Relaxed surfaces of Hf2Ti3Sb3Rh (P63/mcm)

Miller indices refer to the conventional cell with roughly a = 8.3 Å, c = 5.7 Å. A slab's termination, or an adsorbate's site, needn't be the most stable one. Unless it was free, the lattice is the bulk crystal's, which may come from another functional.

A (10-10) slab (8 Hf, 4 Rh, 12 Sb and 12 Ti atoms), relaxed in PBEsol with the first 12 atoms held:
36
Lattice="5.6076 0 0 0 8.2844 0 0 0 27.6377" pbc="T T F"
Ti 4.206 3.038 12.144
Ti 1.402 5.246 12.144
Hf 0 0 12.623
Hf 2.804 0 12.623
Sb 1.402 2.565 12.963
Sb 4.206 5.719 12.963
Sb 4.206 1.577 14.674
Sb 1.402 6.707 14.674
Hf 0 4.142 15.015
Hf 2.804 4.142 15.015
Ti 1.402 1.104 15.494
Ti 4.206 7.18 15.494
Sb 1.402 2.47 7.334
Sb 4.206 5.814 7.334
Hf 0 0 7.945
Hf 2.804 0 7.945
Ti 4.206 3.106 8.294
Ti 1.402 5.178 8.294
Rh 0 4.142 10.037
Rh 2.804 4.142 10.037
Ti 1.402 1.926 10.236
Ti 4.206 6.358 10.236
Sb 4.206 1.034 10.251
Sb 1.402 7.251 10.251
Ti 4.206 2.216 17.402
Sb 1.402 3.108 17.387
Sb 4.206 5.176 17.387
Ti 1.402 6.069 17.402
Rh 0 0 17.6
Rh 2.804 0 17.6
Ti 1.402 1.036 19.343
Ti 4.206 7.248 19.343
Hf 0 4.142 19.692
Hf 2.804 4.142 19.692
Sb 4.206 1.672 20.303
Sb 1.402 6.612 20.303

A (11-22) slab (20 Hf, 10 Rh, 30 Sb and 30 Ti atoms), relaxed in PBEsol with the first 24 atoms held:
90
Lattice="10.0038 0 0 0 14.3489 0 0 0 25.5019" pbc="T T F"
Ti 1.413 5.262 10.971
Sb 6.319 7.174 11.036
Ti 1.413 9.087 10.971
Sb 9.685 0 12.144
Ti 4.587 1.912 12.209
Ti 4.587 12.437 12.209
Sb 9.197 4.443 12.474
Sb 9.197 9.906 12.474
Ti 3.899 7.174 12.674
Rh 6.287 0 12.751
Hf 1.285 2.391 12.751
Hf 6.287 4.783 12.751
Rh 1.285 7.174 12.751
Ti 8.674 7.174 12.828
Hf 6.287 9.566 12.751
Hf 1.285 11.957 12.751
Sb 3.377 4.443 13.028
Sb 3.377 9.906 13.028
Ti 7.987 1.912 13.293
Ti 7.987 12.437 13.293
Sb 2.889 0 13.358
Ti 1.156 5.262 14.531
Sb 6.254 7.174 14.466
Ti 1.156 9.087 14.531
Sb 6.174 0 7.627
Sb 5.94 4.536 7.599
Sb 5.94 9.813 7.599
Ti 1.743 1.72 7.922
Ti 1.743 12.629 7.922
Sb 0.176 4.311 8.022
Sb 0.176 10.038 8.022
Rh 3.418 0 8.068
Hf 7.885 2.409 8.106
Hf 3.051 4.649 8.132
Hf 3.051 9.7 8.132
Hf 7.885 11.94 8.106
Rh 8.104 7.174 8.163
Ti 5.723 7.174 8.423
Sb 9.655 0 8.523
Ti 0.607 7.174 8.557
Ti 4.742 2.16 8.791
Ti 4.742 12.189 8.791
Sb 3.126 7.174 9.642
Ti 8.036 5.154 9.708
Ti 8.036 9.195 9.708
Rh 5.083 0 10.266
Hf 9.701 2.375 10.349
Sb 2.605 2.777 10.297
Sb 2.605 11.572 10.297
Hf 9.701 11.974 10.349
Ti 2.126 0 10.408
Ti 7.501 0 10.437
Hf 4.722 4.811 10.387
Hf 4.722 9.538 10.387
Rh 9.515 7.174 10.553
Sb 6.796 2.73 10.727
Sb 6.796 11.619 10.727
Sb 5.778 2.73 14.775
Sb 5.778 11.619 14.775
Rh 3.059 7.174 14.949
Ti 0.444 0 15.094
Ti 5.073 0 15.065
Hf 7.851 4.811 15.115
Hf 7.851 9.538 15.115
Rh 7.49 0 15.235
Hf 2.872 2.375 15.153
Sb 9.968 2.777 15.205
Sb 9.968 11.572 15.205
Hf 2.872 11.974 15.153
Ti 4.537 5.154 15.794
Ti 4.537 9.195 15.794
Sb 9.448 7.174 15.859
Ti 7.832 2.16 16.711
Ti 7.832 12.189 16.711
Ti 1.963 7.174 16.945
Sb 2.918 0 16.978
Ti 6.85 7.174 17.079
Rh 4.469 7.174 17.339
Rh 9.155 0 17.434
Hf 4.689 2.409 17.396
Hf 9.523 4.649 17.369
Hf 9.523 9.7 17.369
Hf 4.689 11.94 17.396
Sb 2.394 4.311 17.48
Sb 2.394 10.038 17.48
Ti 0.827 1.72 17.58
Ti 0.827 12.629 17.58
Sb 6.399 0 17.875
Sb 6.633 4.536 17.903
Sb 6.633 9.813 17.903

A (0001) slab (16 Hf, 8 Rh, 24 Sb and 24 Ti atoms), relaxed in PBEsol with the first 30 atoms held:
72
Lattice="8.2844 0 0 0 14.3489 0 0 0 26.2153" pbc="T T F"
Sb 3.154 0 11.706
Ti 6.077 0 11.706
Ti 1.104 1.912 11.706
Sb 6.707 2.732 11.706
Sb 2.565 4.443 11.706
Ti 5.246 5.262 11.706
Ti 1.934 7.174 11.706
Sb 7.296 7.174 11.706
Ti 5.246 9.087 11.706
Sb 2.565 9.906 11.706
Sb 6.707 11.617 11.706
Ti 1.104 12.437 11.706
Rh 0 0 13.108
Hf 4.142 2.391 13.108
Hf 0 4.783 13.108
Rh 4.142 7.174 13.108
Hf 0 9.566 13.108
Hf 4.142 11.957 13.108
Ti 2.208 0 14.51
Sb 5.13 0 14.51
Ti 7.18 1.912 14.51
Sb 1.577 2.732 14.51
Sb 5.719 4.443 14.51
Ti 3.038 5.262 14.51
Sb 0.988 7.174 14.51
Ti 6.35 7.174 14.51
Ti 3.038 9.087 14.51
Sb 5.719 9.906 14.51
Sb 1.577 11.617 14.51
Ti 7.18 12.437 14.51
Hf 8.112 9.615 7.581
Hf 4.249 11.893 7.55
Rh 8.092 14.046 7.912
Sb 1.495 11.732 8.515
Sb 5.097 0.03 8.612
Sb 0.906 7.131 8.62
Sb 1.648 2.825 8.748
Sb 5.501 9.624 8.717
Sb 5.778 4.33 8.765
Ti 6.947 12.203 8.986
Ti 2.1 0.097 9.116
Ti 2.755 9.165 9.061
Ti 7.366 1.754 9.176
Ti 3.213 5.445 9.246
Ti 6.342 7.007 9.156
Hf 4.161 2.361 10.161
Hf 0.018 4.787 10.171
Rh 4.127 7.381 10.206
Hf 8.26 9.549 10.263
Hf 4.093 11.958 10.252
Rh 8.228 14.187 10.468
Rh 4.199 7.013 15.747
Rh 0.015 0.207 16.009
Hf 4.167 2.374 15.952
Hf 0.049 4.783 15.964
Hf 4.124 11.962 16.044
Hf 8.265 9.536 16.055
Ti 5.06 8.929 17.04
Ti 0.929 12.62 16.969
Ti 2.042 7.272 17.099
Ti 6.084 14.182 17.059
Ti 1.387 1.991 17.154
Ti 5.48 5.028 17.229
Sb 6.926 2.449 17.498
Sb 2.494 9.999 17.467
Sb 6.648 11.504 17.45
Sb 7.329 7.205 17.603
Sb 3.236 14.305 17.596
Sb 2.648 4.558 17.7
Rh 4.334 6.872 18.303
Hf 4.314 2.441 18.635
Hf 8.178 4.718 18.665

A (10-11) slab (12 Hf, 6 Rh, 18 Sb and 18 Ti atoms), relaxed in PBEsol with the first 20 atoms held:
54
Lattice="8.2844 0 0 4.1422 9.106 0 0 0 27.7499" pbc="T T F"
Ti 9.388 4.537 11.413
Sb 6.707 3.891 11.918
Hf 8.284 1.412 12.077
Sb 5.13 7.77 12.445
Ti 10.492 7.77 12.445
Hf 4.142 5.022 12.813
Sb 2.565 2.543 12.972
Ti 5.246 1.897 13.477
Rh 8.284 8.633 13.55
Ti 7.18 6.263 13.623
Sb 9.861 5.618 14.127
Hf 8.284 3.138 14.286
Ti 1.934 0.391 14.654
Sb 7.296 0.391 14.654
Hf 4.142 6.749 15.022
Sb 5.719 4.269 15.181
Ti 3.038 3.624 15.686
Rh 4.142 1.254 15.759
Ti 9.388 7.99 15.832
Sb 6.707 7.344 16.336
Sb 6.832 0.297 7.397
Hf 4.067 6.899 7.789
Sb 5.295 4.284 7.935
Hf 4.384 1.402 8.399
Sb 6.754 8.061 8.427
Ti 9.912 4.727 8.526
Rh 7.817 5.488 8.799
Ti 9.498 7.685 9.213
Ti 7.212 2.811 9.324
Sb 1.626 2.159 9.539
Hf 4.206 8.764 9.873
Ti 5.936 6.039 10.395
Sb 3.12 6.094 10.372
Hf 4.145 3.306 10.563
Sb 5.745 0.857 10.831
Ti 3.03 0.182 11.217
Rh 8.202 6.914 11.209
Sb 1.068 2.04 16.761
Ti 6.29 2.024 16.755
Hf 8.121 4.694 16.837
Hf 4.174 8.497 17.294
Sb 10.754 5.97 17.36
Ti 5.133 5.343 17.789
Ti 3.326 0.495 17.9
Rh 3.341 3.052 18.1
Hf 8.315 6.876 18.86
Sb 5.932 0.188 19.049
Hf 8.494 1.532 19.32
Ti 5.532 3.02 19.264
Ti 3.441 7.097 19.696
Ti 2.795 4.613 19.786
Sb 5.94 8.3 19.906
Sb 8.069 4.282 20.002
Rh 5.542 5.505 20.008
